Relaxed structures: P63mc GaN(10-10) on Pmn21 Cu3PSe4(110)

4 cells of GaN(10-10) on 1 of Cu3PSe4(110), with [1-210] along [001]; the film is strained by −0.1% and −2.4% in the plane and +0.8% along its normal. The learned potential PET-MAD placed the film on the substrate, for up to three pairs of terminations. DFT then relaxed up to 6 Å on each side of the interface, with the rest of the substrate held and the rest of the film rigid, and the same atoms of each slab alone.

The interface (30 Cu, 56 Ga, 56 N, 10 P and 40 Se atoms), relaxed in r2SCAN+rVV10:
192
Lattice="6.3565 0 0 0 10.12 0 0 0 57.6" pbc="T T F"
Se 2.451 2.02 7.104
Se 5.594 4.546 7.611
Cu 0.304 2.481 7.95
Cu 3.431 3.85 8.167
Se 2.476 8.785 8.232
Se 5.495 0.533 8.504
P 3.223 0.705 8.733
Cu 0.409 8.815 9.256
P 6.345 5.101 9.626
Se 2.247 5.24 9.588
Cu 3.088 7.408 10.02
Se 5.468 7.13 10.13
Cu 0.092 1.408 10.539
Se 2.476 1.42 10.775
Cu 3.229 3.7 11.144
Se 5.627 3.617 11.171
Se 2.4 7.93 12.197
Cu 0.023 8 12.174
Cu 3.27 0.001 12.534
Se 5.634 0.132 12.517
Cu 0.092 4.429 13.26
Se 2.456 4.43 13.393
P 3.2 6.547 13.788
Se 5.466 6.517 13.823
Se 2.288 0.848 14.523
P 0.021 0.818 14.558
Se 5.634 2.935 14.953
Cu 3.27 2.936 15.085
Se 2.456 7.233 15.829
Cu 0.092 7.365 15.812
Se 5.578 9.556 16.148
Cu 3.18 9.517 16.193
Cu 0.001 3.613 17.164
Se 2.4 3.575 17.208
Cu 3.27 5.765 17.545
Se 5.634 5.897 17.527
Cu 0.092 0.074 18.271
Se 2.456 0.075 18.404
P 3.2 2.192 18.799
Se 5.466 2.162 18.833
Se 2.288 6.613 19.534
P 0.021 6.583 19.568
Se 5.634 8.7 19.964
Cu 3.27 8.701 20.096
Se 2.456 2.878 20.84
Cu 0.092 3.009 20.823
Cu 3.18 5.162 21.203
Se 5.578 5.2 21.159
Se 2.4 9.339 22.219
Cu 0.001 9.377 22.175
Se 5.634 1.542 22.538
Cu 3.27 1.41 22.555
Cu 0.092 5.838 23.282
Se 2.456 5.84 23.414
Se 5.466 7.926 23.844
P 3.2 7.956 23.81
Se 2.288 2.257 24.545
P 0.021 2.228 24.579
Se 5.634 4.344 24.974
Cu 3.27 4.345 25.107
Cu 0.092 8.774 25.833
Se 2.456 8.642 25.851
Cu 3.24 0.778 26.155
Se 5.623 0.877 26.208
Cu 0.021 4.831 27.254
Se 2.417 4.925 27.303
Se 5.658 7.188 27.373
Cu 3.275 7.169 27.563
Cu 0.17 1.653 28.281
Se 2.505 1.282 28.362
P 3.155 3.343 28.777
Se 5.435 3.607 29.143
P 6.232 8.238 29.282
Se 2.17 7.925 29.642
Se 5.562 0.073 29.76
Se 2.115 3.809 30.715
Se 5.144 6.941 30.695
Cu 2.445 6.141 31.189
Cu 5.741 4.598 31.311
Cu 2.464 9.557 31.272
N 2.533 0.493 32.846
Ga 2.535 2.396 32.904
N 5.705 0.646 32.968
Ga 5.713 2.479 33.038
Ga 5.695 7.403 33.017
N 5.72 5.46 33.062
N 2.53 5.719 33.1
Ga 2.525 7.593 33.143
N 4.066 3.067 33.849
Ga 0.895 10.116 33.792
Ga 4.162 10.11 33.796
N 1.001 3.065 33.859
Ga 0.979 4.988 33.922
Ga 4.088 4.987 33.902
N 0.872 8.17 33.874
N 4.163 8.169 33.899
N 0.951 0.526 35.7
N 4.106 0.532 35.701
Ga 0.954 2.444 35.722
Ga 4.107 2.447 35.719
N 4.118 5.601 35.748
Ga 0.924 7.534 35.742
Ga 4.123 7.531 35.748
N 0.941 5.606 35.757
N 2.531 3.072 36.646
N 5.709 3.06 36.626
N 2.523 8.13 36.642
Ga 2.529 10.062 36.636
Ga 5.706 10.075 36.628
Ga 2.531 5.003 36.661
Ga 5.706 4.992 36.653
N 5.704 8.142 36.658
N 2.527 0.537 38.488
N 5.706 0.537 38.488
Ga 2.529 2.47 38.49
Ga 5.707 2.47 38.49
N 2.527 5.597 38.488
N 5.706 5.597 38.488
Ga 2.529 7.53 38.49
Ga 5.707 7.53 38.49
N 0.94 3.067 39.423
N 4.118 3.067 39.423
Ga 0.939 5 39.421
Ga 4.117 5 39.421
N 0.94 8.127 39.423
N 4.118 8.127 39.423
Ga 0.939 10.059 39.421
Ga 4.117 10.059 39.421
N 0.938 0.537 41.266
N 4.117 0.537 41.266
Ga 0.94 2.47 41.268
Ga 4.118 2.47 41.268
N 0.938 5.597 41.266
N 4.117 5.597 41.266
Ga 0.94 7.53 41.268
Ga 4.118 7.53 41.268
N 2.529 3.067 42.201
N 5.707 3.067 42.201
Ga 2.528 5 42.199
Ga 5.706 5 42.199
N 2.529 8.127 42.201
N 5.707 8.127 42.201
Ga 2.528 10.059 42.199
Ga 5.706 10.059 42.199
N 2.527 0.537 44.044
N 5.706 0.537 44.044
Ga 2.529 2.47 44.045
Ga 5.707 2.47 44.045
N 2.527 5.597 44.044
N 5.706 5.597 44.044
Ga 2.529 7.53 44.045
Ga 5.707 7.53 44.045
N 0.94 3.067 44.979
N 4.118 3.067 44.979
Ga 0.939 5 44.977
Ga 4.117 5 44.977
N 0.94 8.127 44.979
N 4.118 8.127 44.979
Ga 0.939 10.059 44.977
Ga 4.117 10.059 44.977
N 0.939 0.546 46.819
N 4.118 0.546 46.819
Ga 0.941 2.481 46.833
Ga 4.12 2.481 46.833
N 0.939 5.606 46.819
N 4.118 5.606 46.819
Ga 0.941 7.54 46.833
Ga 4.12 7.54 46.833
Ga 2.529 4.982 47.701
Ga 5.707 4.982 47.701
Ga 2.529 10.042 47.701
Ga 5.707 10.042 47.701
N 2.53 3.061 47.757
N 5.709 3.061 47.757
N 2.53 8.121 47.757
N 5.709 8.121 47.757
N 2.531 0.562 49.594
N 5.709 0.562 49.594
N 2.531 5.622 49.594
N 5.709 5.622 49.594
Ga 2.531 2.483 49.679
Ga 5.709 2.483 49.679
Ga 2.531 7.543 49.679
Ga 5.709 7.543 49.679
Ga 0.941 4.839 50.246
Ga 4.119 4.839 50.246
Ga 0.941 9.899 50.246
Ga 4.119 9.899 50.246
N 0.941 3.053 50.523
N 4.119 3.053 50.523
N 0.941 8.113 50.523
N 4.119 8.113 50.523

The strained slab of P63mc GaN(10-10) alone (56 Ga and 56 N atoms), relaxed in r2SCAN+rVV10:
112
Lattice="6.3565 0 0 0 10.12 0 0 0 30.72" pbc="T T F"
N 2.542 0.537 6.577
N 5.72 0.537 6.577
N 2.542 5.597 6.577
N 5.72 5.597 6.577
Ga 2.542 2.325 6.834
Ga 5.72 2.325 6.834
Ga 2.542 7.385 6.834
Ga 5.72 7.385 6.834
Ga 0.953 5.027 7.408
Ga 4.131 5.027 7.408
Ga 0.953 10.086 7.408
Ga 4.131 10.086 7.408
N 0.953 3.103 7.498
N 4.131 3.103 7.498
N 0.952 8.163 7.498
N 4.131 8.163 7.498
N 0.952 0.545 9.34
N 4.131 0.545 9.34
N 0.952 5.605 9.34
N 4.131 5.605 9.34
Ga 0.953 2.464 9.389
Ga 4.131 2.464 9.389
Ga 0.953 7.524 9.389
Ga 4.131 7.524 9.389
N 2.542 3.087 10.275
N 5.72 3.088 10.275
Ga 2.542 5.023 10.258
Ga 5.72 5.023 10.258
N 2.542 8.148 10.275
N 5.72 8.148 10.275
Ga 2.542 10.083 10.258
Ga 5.72 10.083 10.258
N 2.541 0.549 12.116
N 5.719 0.549 12.116
Ga 2.542 2.482 12.117
Ga 5.721 2.482 12.117
N 2.541 5.609 12.116
N 5.719 5.609 12.116
Ga 2.542 7.542 12.117
Ga 5.721 7.542 12.117
Ga 0.952 5.011 13.049
Ga 4.13 5.011 13.049
Ga 0.952 10.071 13.049
Ga 4.13 10.071 13.049
N 0.953 3.078 13.051
N 4.131 3.078 13.051
N 0.953 8.138 13.051
N 4.131 8.138 13.051
N 0.952 0.549 14.894
N 4.13 0.549 14.894
Ga 0.953 2.482 14.895
Ga 4.131 2.482 14.895
N 0.952 5.609 14.894
N 4.13 5.609 14.894
Ga 0.953 7.542 14.895
Ga 4.131 7.542 14.895
N 2.542 3.078 15.829
N 5.721 3.078 15.829
Ga 2.541 5.011 15.827
Ga 5.72 5.011 15.827
N 2.542 8.138 15.829
N 5.721 8.138 15.829
Ga 2.541 10.071 15.827
Ga 5.72 10.071 15.827
N 2.541 0.549 17.672
N 5.719 0.549 17.672
Ga 2.542 2.482 17.673
Ga 5.721 2.482 17.673
N 2.541 5.609 17.672
N 5.719 5.609 17.672
Ga 2.542 7.542 17.673
Ga 5.721 7.542 17.673
N 0.953 3.078 18.606
N 4.131 3.078 18.606
Ga 0.952 5.011 18.604
Ga 4.13 5.011 18.604
N 0.953 8.138 18.606
N 4.131 8.138 18.606
Ga 0.952 10.071 18.604
Ga 4.13 10.071 18.604
N 0.953 0.557 20.447
N 4.131 0.557 20.447
N 0.953 5.617 20.447
N 4.131 5.617 20.447
Ga 0.955 2.492 20.46
Ga 4.133 2.492 20.46
Ga 0.955 7.552 20.46
Ga 4.133 7.552 20.46
Ga 2.542 4.994 21.329
Ga 5.721 4.994 21.329
Ga 2.542 10.054 21.329
Ga 5.721 10.054 21.329
N 2.544 3.073 21.385
N 5.722 3.073 21.385
N 2.544 8.133 21.385
N 5.722 8.133 21.385
N 2.544 0.573 23.222
N 5.723 0.573 23.222
N 2.544 5.633 23.222
N 5.723 5.633 23.222
Ga 2.544 2.495 23.307
Ga 5.723 2.495 23.307
Ga 2.544 7.555 23.307
Ga 5.723 7.555 23.307
Ga 0.954 4.851 23.874
Ga 4.133 4.851 23.874
Ga 0.954 9.911 23.874
Ga 4.133 9.911 23.874
N 0.955 3.065 24.151
N 4.133 3.065 24.151
N 0.955 8.125 24.151
N 4.133 8.125 24.151
